Relaxed structures from a DFT study of these cases:
- HfI4 adsorbed on a full inhibitor layer of bis(dimethylamino)dimethylsilane (bound by SiMe2(NMe2)2 → SiC6H17N2* + ½ H2; 1.9 per nm²) on bare Ru(0001)
- the reaction HfI4 → HfI4* (between the inhibitors) at a full inhibitor layer of bis(dimethylamino)dimethylsilane (bound by SiMe2(NMe2)2 → SiC6H17N2* + ½ H2; 1.9 per nm²) on bare Ru(0001)
- the reaction [C6H17N2Si]* + HfI4 → I* + [C6H17N2Si]HfI3* at a full inhibitor layer of bis(dimethylamino)dimethylsilane (bound by SiMe2(NMe2)2 → SiC6H17N2* + ½ H2; 1.9 per nm²) on bare Ru(0001)
- HfI4 adsorbed on a full inhibitor layer of bis(dimethylamino)dimethylsilane (bound by SiMe2(NMe2)2 → SiC6H17N2* + ½ H2; 1.9 per nm²), less one molecule per cell, on bare Ru(0001)
- the reaction HfI4 → HfI3* + I* at a full inhibitor layer of bis(dimethylamino)dimethylsilane (bound by SiMe2(NMe2)2 → SiC6H17N2* + ½ H2; 1.9 per nm²), less one molecule per cell, on bare Ru(0001)

They can include metastable forms and reference structures, such as a clean host or a free molecule. Learned potentials proposed many of the starting structures, and made any amorphous part.

A slab (C12H34HfI4N4Ru100Si2), relaxed in r2SCAN+rVV10 with the first 50 atoms held:
157
Lattice="13.485 0 0 -6.7425 11.6784 0 0 0 25" pbc="T T F"
Ru 0 1.557 6
Ru 2.697 1.557 6
Ru 5.394 1.557 6
Ru 8.091 1.557 6
Ru 10.788 1.557 6
Ru -1.349 3.893 6
Ru 1.348 3.893 6
Ru 4.045 3.893 6
Ru 6.742 3.893 6
Ru 9.439 3.893 6
Ru -2.697 6.229 6
Ru 0 6.229 6
Ru 2.697 6.229 6
Ru 5.394 6.229 6
Ru 8.091 6.229 6
Ru -4.046 8.564 6
Ru -1.349 8.564 6
Ru 1.348 8.564 6
Ru 4.045 8.564 6
Ru 6.742 8.564 6
Ru -5.394 10.9 6
Ru -2.697 10.9 6
Ru 0 10.9 6
Ru 2.697 10.9 6
Ru 5.394 10.9 6
Ru 1.348 0.779 8.126
Ru 4.045 0.779 8.126
Ru 6.742 0.779 8.126
Ru 9.439 0.779 8.126
Ru 12.136 0.779 8.126
Ru 0 3.114 8.126
Ru 2.697 3.114 8.126
Ru 5.394 3.114 8.126
Ru 8.091 3.114 8.126
Ru 10.788 3.114 8.126
Ru -1.349 5.45 8.126
Ru 1.348 5.45 8.126
Ru 4.045 5.45 8.126
Ru 6.742 5.45 8.126
Ru 9.439 5.45 8.126
Ru -2.697 7.786 8.126
Ru 0 7.786 8.126
Ru 2.697 7.786 8.126
Ru 5.394 7.786 8.126
Ru 8.091 7.786 8.126
Ru -4.046 10.121 8.126
Ru -1.349 10.121 8.126
Ru 1.348 10.121 8.126
Ru 4.045 10.121 8.126
Ru 6.742 10.121 8.126
Ru 5.387 1.551 10.239
Ru 8.093 1.567 10.232
Ru 4.067 3.891 10.249
Ru -2.693 6.222 10.25
Ru 2.703 6.227 10.248
Ru 5.403 6.226 10.233
Ru -1.359 8.573 10.239
Ru 1.34 8.567 10.24
Ru 4.048 8.563 10.249
Ru -2.712 10.901 10.23
Ru 0.015 10.891 10.213
Ru 2.7 10.894 10.235
Ru -0.012 1.559 10.286
Ru 2.687 1.563 10.256
Ru 10.806 1.563 10.254
Ru -1.339 3.877 10.288
Ru 1.334 3.882 10.278
Ru 6.735 3.901 10.272
Ru 9.445 3.891 10.269
Ru -0.015 6.223 10.254
Ru 8.083 6.226 10.269
Ru -4.047 8.573 10.259
Ru 6.749 8.562 10.256
Ru -5.398 10.909 10.258
Ru 5.39 10.897 10.254
Ru 6.768 0.739 12.258
Ru 1.363 0.767 12.286
Ru 4.039 0.769 12.283
Ru 9.399 0.758 12.255
Ru 2.734 3.128 12.306
Ru 8.103 3.114 12.275
Ru 1.324 5.446 12.266
Ru 4.014 5.417 12.29
Ru 9.422 5.445 12.298
Ru -1.375 5.451 12.326
Ru -2.72 7.785 12.323
Ru 0.03 7.79 12.348
Ru 2.702 7.806 12.302
Ru 5.395 7.803 12.282
Ru 8.074 7.795 12.283
Ru 4.027 10.084 12.261
Ru 6.741 10.097 12.281
Ru -1.33 10.21 12.298
Ru 1.34 10.153 12.295
Ru 12.099 0.692 12.388
Ru 5.441 3.037 12.358
Ru 0.018 3.07 12.423
Ru 10.759 3.092 12.364
Ru 6.715 5.491 12.405
Ru -4.058 10.128 12.385
C 3.493 4.69 14.223
H 3.026 3.668 14.283
C 10.524 2.965 14.505
H 7.738 3.223 14.524
H 4.653 7.089 14.524
Hf -1.246 9.189 14.518
H 9.675 0.396 14.615
H 1.463 1.199 14.581
N 5.662 2.856 14.623
H 6.281 7.83 14.62
H 3.675 10.465 14.606
N 11.828 0.368 14.653
N 6.29 5.723 14.719
I -2.52 6.536 14.699
I 1.358 7.638 14.715
H 5.145 0.825 14.764
H 7.281 1.518 14.793
H 9.62 2.423 14.797
N 0.026 2.77 14.799
H 2.797 5.341 14.754
H 5.854 10.103 14.823
H 3.77 1.923 14.889
H -6.411 11.362 14.931
C 7.038 2.556 15.043
H 10.43 3.955 14.952
C 5.638 7.026 15.005
C 3.764 11.484 15.015
Si 5.076 4.462 15.117
H 0.959 4.632 15.117
C 4.807 1.781 15.177
Si 11.92 2.062 15.232
H 8.195 4.92 15.241
I -3.929 10.086 15.184
C 6.066 11.102 15.222
C 1.163 1.973 15.298
H -0.785 4.657 15.318
H 8.058 6.67 15.308
H 2.015 2.632 15.444
C 0.109 4.072 15.502
C 7.535 5.736 15.517
H 7.172 2.686 16.128
H 5.514 7.185 16.085
H 3.648 11.411 16.105
H 0.949 1.498 16.264
H 4.894 1.721 16.269
H 5.994 11.063 16.318
H 0.238 3.933 16.583
H 7.32 5.694 16.593
I -0.115 10.571 16.718
C 4.86 4.462 16.982
C 11.827 2.014 17.113
H 4.036 3.798 17.253
H 4.594 5.459 17.345
H 10.92 1.488 17.419
H -1.744 3.031 17.503
H 5.743 4.132 17.534
H -0.816 1.536 17.619
